Relaxed surfaces of Pd9Te4 (P21/c)

Miller indices refer to the conventional cell with roughly a = 7.5 Å, b = 13.9 Å, c = 8.8 Å, beta = 92.0°. A slab's termination, or an adsorbate's site, needn't be the most stable one. Unless it was free, the lattice is the bulk crystal's, which may come from another functional.

A (121) slab (108 Pd and 48 Te atoms), relaxed in r2SCAN with the first 66 atoms held:
156
Lattice="11.8494 0 0 -2.0003 18.0922 0 0 0 28.1003" pbc="T T F"
Te 4.666 6.708 11.371
Te 3.721 11.254 11.404
Te 10.177 2.177 11.47
Pd 2.814 8.706 11.5
Pd 6.277 4.347 11.633
Pd 8.374 9.906 11.596
Pd 7.514 14.543 11.56
Pd 8.497 17.31 12.047
Pd 7.26 7.114 12.119
Pd 6.399 11.751 12.084
Te 6.597 1.388 12.21
Pd 0.11 12.952 12.18
Pd 10.051 7.754 12.272
Te -0.797 10.403 12.276
Te 10.108 14.949 12.309
Pd 3.985 2.179 12.41
Te 0.23 6.114 12.355
Pd 1.664 3.794 12.726
Pd 5.698 16.63 12.677
Pd 9.16 12.48 12.978
Pd 0.817 15.699 13.186
Pd 2.937 17.658 13.2
Pd 10.722 4.079 13.319
Pd 2.769 6.44 13.294
Pd 1.778 10.846 13.253
Te 2.259 0.336 13.542
Te 8.129 4.896 13.558
Te 6.715 9.324 13.586
Pd 11.533 1.384 13.768
Pd 0.522 8.404 13.783
Te 6.157 14.032 13.754
Pd 3.617 15.019 13.873
Pd 4.28 12.18 13.996
Pd 5.57 5.912 14.104
Pd 6.232 3.073 14.227
Te 3.693 4.06 14.346
Pd 9.327 9.688 14.317
Pd -1.684 16.708 14.333
Te 3.135 8.768 14.514
Te 1.72 13.196 14.542
Te 7.59 17.757 14.558
Pd 8.071 7.247 14.848
Pd 7.08 11.652 14.806
Pd -0.873 14.014 14.781
Pd 6.912 0.434 14.9
Pd 9.032 2.393 14.915
Pd 0.689 5.612 15.123
Pd 4.152 1.462 15.423
Pd 8.185 14.299 15.374
Te 9.619 11.978 15.745
Pd 5.864 15.913 15.69
Te -0.258 3.143 15.792
Te 10.646 7.689 15.825
Pd -0.202 10.338 15.828
Pd 9.739 5.141 15.92
Te 3.252 16.705 15.89
Pd 3.45 6.341 16.016
Pd 2.589 10.978 15.981
Pd 1.352 0.782 16.053
Pd 2.335 3.549 16.54
Pd 1.475 8.186 16.504
Pd 3.572 13.745 16.468
Pd 7.035 9.387 16.6
Te -0.328 15.915 16.63
Te 6.128 6.838 16.696
Te 5.183 11.385 16.729
Te 5.645 0.824 7.278
Te 11.321 4.402 7.453
Te 4.4 13.891 7.457
Te 5.478 8.974 7.622
Pd 3.377 2.257 7.892
Pd 4.6 16.514 8.062
Pd 1.933 4.782 8.206
Pd 8.895 5.522 8.173
Pd 1.787 17.643 8.449
Pd 0.617 2.217 8.534
Pd 3.684 7.248 8.608
Pd 2.284 15.085 8.645
Pd 7.718 1.039 8.837
Pd 3.465 9.959 8.892
Pd 9.679 3.003 8.953
Pd -0.468 6.533 9.007
Pd 7.565 9.672 9.041
Te 1.33 8.45 9.092
Pd 5.617 11.66 9.116
Te 0.446 13.046 9.141
Pd 6.308 14.36 9.11
Te -0.795 17.651 9.088
Te 7.14 3.856 9.167
Pd 6.426 6.96 9.162
Pd 3.033 12.59 9.232
Pd 10.472 0.459 9.427
Pd 4.544 4.784 9.406
Te 8.903 7.544 9.797
Pd 9.265 15.841 9.804
Pd 5.25 2.052 9.898
Pd 10.769 9.29 9.891
Te 7.994 12.273 9.96
Te 6.647 16.771 9.995
Te 2.64 3.175 10.208
Pd 0.128 15.32 10.372
Pd -0.092 4.136 10.534
Pd 2.056 6.138 10.532
Pd 1.163 10.876 10.45
Pd 3.972 17.561 10.478
Pd 5.576 9.236 10.947
Pd 9.103 5.083 11.072
Pd 1.139 17.882 11.06
Pd 0.825 1.276 11.235
Te 2.655 15.521 11.303
Pd 4.648 13.835 11.406
Pd 5.201 4.257 16.694
Te 7.194 2.571 16.798
Pd 9.024 16.816 16.866
Pd 8.71 0.21 17.04
Pd 0.747 13.009 17.028
Pd 4.273 8.856 17.153
Pd 5.877 0.532 17.623
Pd 7.793 11.954 17.568
Pd 9.941 13.957 17.566
Pd 9.721 2.772 17.728
Pd 8.686 7.216 17.65
Te 7.209 14.917 17.893
Te 3.202 1.321 18.106
Te 1.855 5.819 18.14
Pd -0.92 8.803 18.21
Pd 4.599 16.041 18.202
Pd 0.584 2.251 18.297
Te 0.946 10.549 18.303
Pd 5.306 13.308 18.694
Pd -0.623 17.633 18.673
Pd 6.816 5.503 18.869
Pd 3.423 11.132 18.939
Te 2.709 14.237 18.933
Te 10.644 0.442 19.012
Pd 3.541 3.732 18.99
Te 9.403 5.047 18.959
Pd 4.232 6.432 18.984
Te 8.519 9.642 19.008
Pd 2.285 8.42 19.059
Pd 10.317 11.559 19.094
Pd 0.17 15.09 19.147
Pd 6.384 8.134 19.209
Pd 2.132 17.053 19.263
Pd 7.565 3.007 19.455
Pd 6.165 10.844 19.492
Pd 9.233 15.875 19.566
Pd 8.063 0.449 19.651
Pd 0.954 12.57 19.928
Pd 7.916 13.31 19.895
Pd 5.249 1.578 20.038
Pd 6.472 15.835 20.208
Te 4.371 9.118 20.478
Te 5.45 4.201 20.643
Te -1.472 13.69 20.647
Te 4.204 17.268 20.822

A (12-1) slab (108 Pd and 48 Te atoms), relaxed in r2SCAN with the first 58 atoms held:
156
Lattice="11.5322 0 0 2.0553 18.29 0 0 0 27.6052" pbc="T T F"
Te 7.446 11.935 11.431
Pd 8.255 1.729 11.479
Pd 9.322 9.954 11.467
Pd 9.004 4.613 11.645
Pd 10.071 12.838 11.633
Te 10.88 2.632 11.682
Pd 5.607 0.409 11.95
Pd 2.091 3.752 12.047
Pd 4.524 8.055 12.036
Te 6.589 16.009 11.972
Pd 6.222 5.843 12.248
Te 11.315 6.548 12.326
Te 11.833 11.006 12.308
Pd 3.969 14.98 12.259
Pd 2.739 12.248 12.677
Te 3.096 1.431 12.828
Pd 8.608 7.377 12.809
Pd 10.226 0.174 12.87
Pd 6.674 9.737 12.852
Te 10.408 15.187 12.937
Pd 5.064 3.35 12.977
Pd 7.921 13.952 13.134
Te 3.602 5.752 13.314
Pd 3.722 17.624 13.439
Pd 5.507 12.399 13.495
Pd 2.11 7.989 13.629
Pd 10.874 8.82 13.626
Te 4.05 10.103 13.701
Pd 13.114 15.815 13.662
Te 7.483 0.741 13.904
Pd 12.005 13.319 13.943
Pd 0.658 2.024 13.98
Pd 9.422 2.855 13.976
Pd 8.08 16.735 14.11
Pd 9.865 11.51 14.166
Te 7.93 5.092 14.292
Pd 5.667 15.182 14.471
Pd 6.469 7.494 14.628
Pd 1.306 10.67 14.735
Te 3.179 13.947 14.668
Pd 4.858 1.107 14.753
Pd 2.924 3.467 14.796
Te 8.436 9.413 14.777
Pd 10.848 16.886 14.928
Te 11.75 4.296 15.279
Pd 9.619 14.154 15.346
Te 13.287 18.128 15.297
Pd 5.31 5.001 15.357
Pd 7.008 2.789 15.569
Pd 9.441 7.092 15.558
Te 6.999 13.125 15.634
Pd 5.925 10.435 15.655
Te 12.185 8.213 15.924
Pd 2.528 6.231 15.96
Pd 3.516 16.296 15.972
Pd 2.21 0.89 16.138
Pd 3.277 9.115 16.126
Te 6.141 17.199 16.175
Te 5.873 5.94 7.096
Te 5.962 10.52 7.249
Te 11.34 0.548 7.334
Pd 4.732 8.245 7.516
Te 4.534 1.343 7.561
Pd 5.548 17.258 7.707
Te 6.932 14.985 7.755
Pd 8.787 0.413 8.036
Pd 7.402 8.051 7.961
Te 9.915 9.034 7.97
Te 9.955 5.106 8.093
Pd 11.486 2.958 8.405
Pd 9.436 15.669 8.404
Pd 5.085 3.832 8.507
Pd 12.376 9.798 8.477
Pd 2.145 1.329 8.556
Pd 11.739 7.069 8.571
Pd 3.709 10.655 8.63
Pd 5.937 12.692 8.757
Pd 3.121 17.054 8.775
Te 2.688 8.139 9.017
Pd 8.832 2.957 9.104
Te 11.082 13.789 9.149
Pd 7.531 5.471 9.156
Pd 10.143 11.312 9.219
Pd 12.038 16.291 9.16
Pd 6.448 1.366 9.279
Te 2.379 4.024 9.333
Pd 7.501 10.361 9.377
Pd 7.396 17.1 9.643
Pd 4.903 6.412 9.702
Pd 5.077 15.235 9.653
Pd 12.851 11.96 9.908
Pd 10.691 0.675 9.996
Pd 9.406 7.321 10.072
Te 3.634 13.08 10.121
Te 9.899 17.608 10.189
Pd 11.501 4.91 10.293
Pd 7.872 14.236 10.26
Pd 3.992 2.136 10.428
Te 6.523 3.603 10.75
Te 6.891 7.976 10.74
Pd 4.93 17.788 10.832
Pd 11.658 8.62 10.881
Pd 2.287 6.462 11.038
Pd 4.999 11.024 11.041
Pd 2.565 9.74 11.127
Pd 12.725 14.386 11.241
Te 2.287 16.857 11.212
Te 11.3 12.277 16.393
Pd 12.395 14.748 16.364
Pd 8.967 1.104 16.478
Pd 9.245 4.382 16.567
Pd 8.588 18.11 16.564
Pd 11.407 2.224 16.725
Pd 8.658 11.346 16.773
Te 4.641 2.868 16.865
Te 5.009 7.241 16.856
Pd 7.54 8.708 17.178
Pd 11.563 5.934 17.312
Pd 5.715 14.898 17.345
Te 3.688 11.526 17.416
Pd 2.126 3.523 17.534
Te 9.954 16.054 17.484
Pd 12.373 10.169 17.609
Pd 12.269 17.174 17.697
Pd 6.63 4.432 17.903
Pd 6.192 12.034 17.962
Pd 8.511 13.899 17.952
Pd 4.031 0.483 18.228
Te 9.154 6.821 18.272
Pd 5.084 9.478 18.326
Pd 4.001 5.373 18.449
Pd 1.55 12.843 18.446
Pd 3.445 17.822 18.386
Pd 2.7 7.887 18.501
Te 2.506 15.345 18.456
Te 8.844 2.705 18.589
Pd 10.467 12.08 18.83
Pd 7.651 16.442 18.848
Pd 7.823 0.189 18.975
Pd 11.325 3.775 19.034
Pd 9.387 9.515 19.049
Pd 10.688 1.046 19.128
Pd 6.447 7.012 19.099
Pd 11.578 7.886 19.2
Pd 4.152 13.465 19.202
Te 1.577 5.738 19.512
Te 1.617 1.81 19.635
Pd 4.13 2.793 19.644
Pd 2.745 10.431 19.569
Pd 8.039 11.876 19.898
Te 6.655 14.15 19.85
Te 6.998 9.501 20.044
Pd 6.8 2.599 20.089
Te 11.725 10.296 20.271
Te 5.57 0.324 20.356
Te 5.659 4.904 20.509

A (031) slab (108 Pd and 48 Te atoms), relaxed in r2SCAN with the first 52 atoms held:
156
Lattice="7.5166 0 0 -0.7401 30.3249 0 0 0 26.2427" pbc="T T F"
Te 4.047 4.555 11.337
Pd 3.545 7.115 11.297
Pd 3.865 9.907 11.35
Te 5.692 12.12 11.441
Pd 6.944 23.055 11.416
Te 5.322 27.213 11.574
Pd 3.668 1.852 11.696
Te 6.726 20.222 11.82
Pd 6.531 14.737 11.882
Pd 3.868 29.503 11.937
Pd 1.626 3.831 12.064
Pd 6.297 3.484 12.232
Pd 4.417 24.333 12.238
Pd 6.174 8.484 12.335
Pd 7.068 17.553 12.268
Pd 2.789 26.843 12.279
Te 0.174 6.121 12.377
Te 1.568 14.029 12.462
Pd 1.71 19.455 12.546
Te 2.853 21.968 12.518
Te 1.198 29.138 12.564
Pd 1.502 8.543 12.717
Pd 0.616 1.261 12.766
Pd 1.587 24.364 12.822
Pd 4.541 18.957 12.853
Pd 4.238 13.721 13.119
Pd 2.538 16.604 13.124
Pd 5.19 5.961 13.421
Pd 2.236 11.368 13.39
Pd 5.274 21.782 13.526
Pd 6.161 29.064 13.476
Te 5.579 1.187 13.679
Te 3.924 8.357 13.725
Pd 5.066 10.87 13.697
Te 5.208 16.296 13.781
Pd 0.602 21.841 13.907
Te 6.603 24.204 13.866
Pd 3.988 3.482 13.963
Pd 2.359 5.991 14.005
Pd -0.291 12.771 13.974
Pd 0.479 26.841 14.011
Pd 5.151 26.494 14.179
Pd 2.908 0.822 14.306
Te 0.05 10.103 14.422
Pd 0.246 15.588 14.361
Pd 3.109 28.473 14.546
Te 1.454 3.112 14.669
Pd -0.168 7.27 14.827
Te 1.084 18.205 14.801
Pd 2.912 20.418 14.893
Pd 3.232 23.21 14.945
Te 2.729 25.77 14.906
Te 3.651 26.776 7.042
Te 4.433 4.238 7.12
Te 6.69 11.948 7.324
Pd 3.993 1.637 7.389
Pd 0.251 14.31 7.517
Te 5.406 19.374 7.547
Pd 2.453 29.089 7.466
Pd 3.046 24.287 7.693
Te 1.06 6.933 7.786
Pd 1.188 26.446 8.006
Pd 2.928 19.007 8.113
Pd 4.116 21.685 8.093
Te -0.257 28.679 8.061
Te 2.952 14.234 8.151
Pd 5.928 25.942 8.181
Pd -0.137 9.585 8.33
Pd 1.697 11.79 8.339
Pd 6.029 6.177 8.356
Te 1.562 21.352 8.409
Pd 6.438 0.747 8.542
Pd 4.497 16.557 8.47
Pd 0.32 23.809 8.593
Pd 1.716 16.522 8.667
Pd 3.299 5.925 8.774
Pd 1.649 0.591 8.888
Pd 4.816 10.911 8.857
Pd 2.649 8.747 9.029
Pd 4.727 28.378 9.031
Pd 5.454 13.739 9.162
Pd 6.582 21.183 9.218
Pd 2.758 3.182 9.348
Pd 5.586 3.501 9.338
Te 5.294 23.665 9.347
Te 5.244 8.368 9.53
Te 4.134 0.345 9.574
Pd 0.667 4.968 9.646
Te 6.832 16.127 9.561
Pd 3.583 25.943 9.825
Pd 0.742 18.925 9.863
Pd 0.912 13.937 10.017
Pd 5.484 18.616 10.074
Pd 1.846 28.382 10.092
Te 0.291 2.383 10.214
Pd 0.328 7.67 10.239
Pd 2.502 23.241 10.208
Pd 3.287 20.483 10.451
Te 1.023 25.537 10.518
Te 1.332 10.393 10.583
Pd 3.211 12.444 10.626
Te 2.985 17.785 10.696
Pd 6.737 29.488 10.701
Pd 3.492 15.182 10.765
Pd 0.04 0.837 15.542
Te 3.792 12.54 15.546
Pd 3.285 15.143 15.478
Pd 3.566 17.881 15.617
Te 5.754 4.788 15.725
Te 5.444 19.932 15.66
Pd 3.489 9.842 15.792
Pd 4.275 7.084 16.035
Pd 6.449 22.655 16.004
Te 6.486 27.942 16.029
Pd 4.931 1.943 16.15
Pd 1.293 11.709 16.169
Pd 5.865 16.388 16.226
Pd 3.193 4.382 16.418
Pd 6.035 11.4 16.38
Pd 6.109 25.357 16.597
Te -0.055 14.198 16.682
Te 1.533 21.957 16.713
Te 2.643 29.98 16.669
Te 1.482 6.66 16.896
Pd 1.19 26.824 16.905
Pd 4.019 27.143 16.895
Pd 0.195 9.142 17.025
Pd 1.323 16.586 17.08
Pd 2.049 1.947 17.212
Pd 4.128 21.577 17.214
Pd 1.96 19.414 17.386
Pd 5.128 29.734 17.355
Pd 3.478 24.4 17.469
Pd 5.061 13.803 17.576
Pd 6.456 6.516 17.65
Pd 0.338 29.578 17.701
Te 5.214 8.973 17.834
Pd 2.279 13.768 17.772
Pd 5.08 18.535 17.904
Pd 6.914 20.74 17.912
Pd 0.748 24.148 17.886
Pd 0.848 4.383 18.062
Pd 2.661 8.64 18.15
Pd 3.848 11.318 18.129
Te 3.825 16.091 18.092
Te 7.034 1.646 18.182
Pd 5.589 3.879 18.237
Pd 3.73 6.038 18.55
Te 5.716 23.392 18.457
Te 1.37 10.951 18.696
Pd 6.526 16.015 18.726
Pd 4.323 1.236 18.777
Te 0.086 18.377 18.919
Pd 2.784 28.688 18.853
Te 2.344 26.087 19.123
Te 3.125 3.549 19.201

A (11-1) slab (72 Pd and 32 Te atoms), relaxed in r2SCAN with the first 43 atoms held:
104
Lattice="11.5322 0 0 -4.7385 15.2442 0 0 0 24.833" pbc="T T F"
Pd 4.524 8.5 10.359
Pd 4.055 2.547 10.519
Te 6.493 3.843 10.506
Pd 5.507 13.082 10.473
Pd 10.405 0.785 10.585
Pd 6.674 10.348 10.643
Pd 0.473 14.093 10.63
Pd 9.004 5.096 11
Te -0.217 7.147 11.08
Te 3.179 14.907 11.137
Pd 6.222 6.45 11.214
Pd 8.608 8.081 11.297
Te 4.05 10.949 11.346
Pd -1.667 12.43 11.376
Te -0.653 3.214 11.619
Pd 2.091 4.393 11.637
Pd 2.825 0.061 11.724
Pd 8.255 2.292 11.691
Pd -0.658 9.7 11.652
Pd 2.11 8.907 11.901
Pd 1.306 11.795 12.167
Te 3.602 6.677 12.258
Te 6.999 14.405 12.302
Pd 5.607 1.169 12.531
Pd 5.064 4.282 12.645
Te -3.096 10.607 12.578
Pd 6.469 8.729 13.001
Te 3.096 2.404 13.068
Pd 5.925 11.842 13.115
Te -0.205 13.849 13.343
Te 7.93 6.334 13.388
Pd 10.226 1.215 13.479
Pd 9.422 4.104 13.745
Pd -2.825 12.95 13.922
Pd 0.658 3.311 13.994
Pd -2.091 8.618 14.009
Te 0.653 9.797 14.027
Pd 3.277 10.719 13.955
Pd 1.667 0.581 14.27
Te 7.483 2.062 14.3
Pd 2.924 4.93 14.349
Pd 5.31 6.561 14.432
Te 3.614 13.348 14.509
Te 9.809 5.052 7.224
Te 3.405 12.822 7.153
Pd 0.295 3.38 7.592
Pd 0.641 6.306 7.578
Te 2.736 7.999 7.622
Te 10.996 0.941 8.038
Pd 2.315 10.535 8.015
Pd 1.225 14.132 8.033
Pd 5.237 3.782 8.299
Pd 7.55 5.385 8.639
Pd 4.845 6.485 8.558
Pd 4.927 11.158 8.57
Te 7.493 12.017 8.576
Pd 3.951 14.967 8.601
Pd -1.466 12.926 8.701
Te 2.64 4.198 8.776
Pd 9.295 2.975 8.911
Pd -1.838 7.145 8.938
Te 3.695 0.285 9.039
Te 7.025 8.01 9.123
Pd 0.59 8.706 9.185
Pd -2.275 10.224 9.414
Pd -3.665 14.486 9.512
Pd 6.47 1.299 9.633
Te 0.285 11.255 9.598
Pd 1.367 2.031 9.835
Pd -0.033 4.922 9.785
Pd 2.7 12.631 9.821
Pd 2.358 6.616 9.893
Pd 2.46 7.815 14.55
Te 0.226 5.904 14.648
Pd 1.072 12.214 14.951
Pd 4.764 2.747 15.082
Pd 7.001 4.464 15.136
Pd 7.559 10.537 15.138
Pd 6.331 14.058 15.114
Pd 5.878 0.052 15.237
Te 5.019 9.177 15.154
Pd 8.829 0.341 15.812
Pd 9.244 6.301 15.764
Pd 5.075 11.695 15.949
Te -0.29 1.536 16.026
Pd -0.021 8.162 16.042
Pd -1.233 10.815 16.093
Pd 2.209 2.769 16.281
Pd -0.747 4.076 16.351
Pd 2.217 9.94 16.44
Pd -0.861 13.628 16.433
Te 4.331 5.096 16.601
Te -3.394 12.69 16.571
Pd 1.735 5.802 16.7
Te -2.643 8.682 16.788
Pd 1.694 0.038 16.883
Pd 6.878 2.162 16.88
Pd 3.894 7.67 16.933
Pd 2.62 13.494 16.874
Pd 6.635 6.443 17.001
Te 4.166 1.007 17.127
Pd 6.344 9.15 17.297
Te 8.343 4.308 17.459
Te 0.76 11.772 17.604

A (101) slab (72 Pd and 32 Te atoms), relaxed in r2SCAN with the first 39 atoms held:
104
Lattice="11.8494 0 0 0 14.0832 0 0 0 25.6168" pbc="T T F"
Pd 2.335 4.326 10.737
Pd 4.402 7.709 10.832
Pd 7.698 12.083 10.876
Pd 4.152 2 11.178
Pd 7.447 6.374 11.222
Pd 9.514 9.758 11.317
Pd 6.912 0.871 11.416
Te 7.155 3.695 11.548
Te 9.59 0.058 11.633
Te 10.059 7.117 11.563
Pd 6.723 9.164 11.6
Te 0.258 10.544 11.644
Pd 2.818 11.678 11.857
Pd 1.352 1.866 12.095
Pd 9.694 4.538 12.074
Pd 0.316 13.183 12.116
Pd 3.146 6.142 12.777
Pd 2.11 8.908 12.798
Pd 5.618 11.58 12.819
Pd 0.645 4.636 13.037
Te 3.204 3.502 13.249
Te 5.252 0.075 13.33
Pd 8.589 2.122 13.294
Te 5.722 7.099 13.26
Te 8.157 10.737 13.345
Pd 8.4 7.913 13.477
Pd 5.798 2.716 13.576
Pd 11.16 9.042 13.715
Pd 7.865 13.416 13.671
Pd 7.614 5.042 14.017
Pd 10.91 0.667 14.061
Pd 1.127 11.367 14.156
Pd 10.375 6.17 14.255
Te 10.617 3.346 14.387
Pd 10.185 11.961 14.439
Te 1.672 14.008 14.402
Te 1.203 6.984 14.472
Te 3.721 10.581 14.483
Pd 6.28 9.447 14.696
Te 10.992 0.496 7.213
Te 1.505 10.495 7.438
Te 8.259 3.519 7.638
Pd 11.216 12.025 7.583
Te 10.761 7.063 7.66
Pd 10.807 2.946 8.034
Pd 1.445 7.82 7.967
Pd 1.475 13.777 7.975
Pd 4.005 9.12 8.178
Te 3.913 3.595 8.423
Pd 4.056 0.79 8.54
Pd 6.455 5.214 8.542
Te 8.824 10.738 8.628
Pd 6.122 11.371 8.616
Pd 0.52 5.254 8.722
Pd 3.635 6.199 8.653
Te 6.128 7.704 8.65
Pd 3.32 11.917 8.712
Pd 1.657 2.36 8.819
Te 6.549 14.015 8.799
Pd 11.18 9.495 8.852
Pd 6.242 2.559 9.196
Pd 9.436 5.291 9.237
Pd 8.711 8.068 9.202
Pd 11.441 0.747 9.867
Pd 2.056 9.614 10.019
Pd 8.973 2.415 10.164
Pd 10.456 12.127 10.158
Te 2.323 14.055 10.431
Te 11.59 3.45 10.512
Te 1.809 6.955 10.494
Te 4.669 10.41 10.525
Pd 4.896 13.207 10.691
Pd 4.985 4.844 10.836
Pd 4.911 5.103 14.763
Pd 1.476 2.569 14.875
Pd 3.8 7.873 15.01
Pd 9.016 9.676 15.538
Pd 5.375 12.378 15.461
Pd 6.448 0.961 15.682
Pd 8.865 2.274 16.058
Pd 0.215 4.885 16.109
Te 9.128 13.778 16.129
Pd 4.116 2.74 16.204
Te 6.617 3.682 16.194
Te 8.024 7.389 16.304
Pd 11.604 9.823 16.316
Pd 11.812 13.276 16.324
Pd 9.11 4.962 16.397
Pd 2.769 12.432 16.497
Pd 3.02 5.498 16.604
Pd 10.592 7.298 16.642
Pd 11.467 2.011 16.711
Pd 2.471 9.797 16.697
Pd 2.143 0.914 17.029
Pd 1.271 7.478 16.981
Pd 5.222 10.132 17.17
Te 4.644 0.079 17.386
Pd 9.716 11.612 17.472
Pd 7.093 12.896 17.451
Te 1.815 3.43 17.631
Te 3.981 7.806 17.649
Te 0.731 11.455 17.997
Pd 9.153 8.977 18.121
Te 7.325 10.654 18.64

A (12-1) slab (108 Pd and 48 Te atoms), relaxed in r2SCAN with the first 76 atoms held:
156
Lattice="11.5322 0 0 2.0553 18.29 0 0 0 29.2978" pbc="T T F"
Pd 10.848 6.042 11.281
Te 2.273 11.742 11.633
Pd 9.619 3.31 11.7
Te 1.754 7.284 11.65
Pd 7.365 12.447 11.71
Pd 9.063 10.235 11.922
Pd 11.496 14.537 11.912
Te 6.999 2.281 11.987
Pd 7.98 17.881 12.008
Pd 3.516 5.452 12.326
Pd 4.583 13.677 12.314
Te 2.708 15.658 12.277
Te 6.141 6.354 12.528
Pd 4.266 8.336 12.491
Pd 5.333 16.561 12.479
Te 11.327 1.442 12.818
Pd 0.869 4.132 12.797
Pd 8.885 7.475 12.893
Pd 11.318 11.778 12.883
Pd 8.707 0.413 13.105
Pd 1.484 9.566 13.095
Te 6.576 10.271 13.172
Te 7.095 14.729 13.155
Pd 9.533 15.971 13.524
Pd 5.488 3.897 13.717
Te 9.89 5.154 13.674
Pd 3.87 11.1 13.655
Pd 1.936 13.46 13.699
Te 3.614 0.62 13.784
Pd 11.857 7.073 13.824
Pd 3.182 17.675 13.98
Te 10.396 9.475 14.16
Pd 8.461 3.057 14.285
Pd 12.301 16.122 14.341
Pd 6.321 1.248 14.508
Pd 8.904 11.712 14.476
Pd 6.136 12.543 14.472
Te 10.843 13.826 14.547
Te 2.744 4.464 14.75
Pd 7.452 5.747 14.826
Pd 4.683 6.578 14.822
Pd 7.267 17.042 14.79
Pd 1.286 2.168 14.957
Pd 5.127 15.233 15.013
Te 3.192 8.815 15.138
Pd 10.405 0.615 15.317
Pd 1.73 11.217 15.474
Te 9.973 17.67 15.514
Pd 11.652 4.83 15.599
Pd 9.717 7.19 15.642
Te 3.698 13.136 15.624
Pd 8.1 14.393 15.581
Pd 4.055 2.319 15.774
Te 6.493 3.561 16.143
Te 7.011 8.019 16.126
Pd 12.104 8.724 16.203
Pd 4.88 17.877 16.193
Pd 2.27 6.512 16.415
Pd 4.703 10.815 16.405
Pd 12.719 14.158 16.501
Te 2.26 16.848 16.48
Pd 8.255 1.729 16.819
Pd 9.322 9.954 16.807
Te 7.446 11.935 16.77
Te 10.88 2.632 17.021
Pd 9.004 4.613 16.984
Pd 10.071 12.838 16.972
Pd 5.607 0.409 17.29
Te 6.589 16.009 17.311
Pd 2.091 3.752 17.386
Pd 4.524 8.055 17.375
Pd 6.222 5.843 17.588
Te 11.833 11.006 17.647
Pd 3.969 14.98 17.598
Te 11.315 6.548 17.665
Pd 2.739 12.248 18.017
Te 8.932 15.311 7.433
Te 7.463 1.233 7.794
Pd 9.977 1.905 8.361
Te 4.573 9.223 8.378
Pd 11.207 17.49 8.381
Te 6.181 5.345 8.471
Te 2.311 18.238 8.523
Pd 6.821 7.887 8.685
Pd 3.953 3.928 8.766
Pd 6.666 15.407 8.763
Pd 8.194 13.166 8.978
Pd 2.627 1.332 9.062
Pd 3.577 11.637 9.071
Pd 8.595 17.366 9.096
Pd 6.653 10.658 9.183
Pd 10.677 14.744 9.22
Te 10.351 4.378 9.265
Pd 7.821 3.362 9.35
Pd 11.968 7.854 9.513
Te 5.578 13.203 9.643
Pd 5.491 1.648 9.778
Pd 4.424 6.913 9.889
Pd 13.018 16.132 10.006
Te 6.084 17.631 9.971
Pd 1.717 5.147 10.099
Te 9.387 8.314 10.085
Pd 4.268 15.48 10.107
Pd 0.504 2.61 10.284
Pd 8.15 5.987 10.33
Pd 2.771 9.306 10.32
Pd 11.626 10.32 10.577
Te 10.071 12.512 10.622
Pd 10.085 0.609 10.703
Pd 5.71 4.36 10.912
Te 3.103 3.056 10.996
Pd 8.513 15.096 11.022
Te 10.537 16.857 11.035
Pd 3.347 18.103 11.06
Pd 6.823 8.579 11.235
Pd 4.977 10.836 11.24
Pd 8.61 7.454 18.058
Pd 6.764 9.711 18.063
Pd 10.241 0.187 18.238
Te 3.05 1.433 18.263
Pd 5.075 3.194 18.276
Te 10.484 15.234 18.302
Pd 7.877 13.93 18.386
Pd 3.502 17.681 18.595
Te 3.517 5.778 18.676
Pd 1.962 7.97 18.72
Pd 10.817 8.984 18.978
Pd 5.438 12.303 18.968
Pd 13.083 15.68 19.014
Pd 9.319 2.81 19.191
Te 4.2 9.976 19.213
Pd 11.871 13.143 19.199
Te 7.504 0.659 19.327
Pd 0.569 2.158 19.292
Pd 9.164 11.377 19.409
Pd 8.096 16.642 19.52
Te 8.009 5.087 19.655
Pd 1.619 10.436 19.785
Pd 5.766 14.928 19.948
Te 3.236 13.912 20.033
Pd 2.91 3.546 20.078
Pd 6.934 7.632 20.115
Pd 4.993 0.924 20.202
Pd 10.01 6.653 20.227
Pd 10.96 16.958 20.236
Pd 5.394 5.124 20.32
Pd 6.922 2.883 20.535
Pd 9.634 14.362 20.532
Pd 6.767 10.403 20.613
Te 11.277 0.052 20.775
Te 7.407 12.945 20.827
Pd 2.38 0.8 20.917
Te 9.015 9.067 20.92
Pd 3.61 16.385 20.937
Te 6.124 17.057 21.504
Te 4.655 2.979 21.865
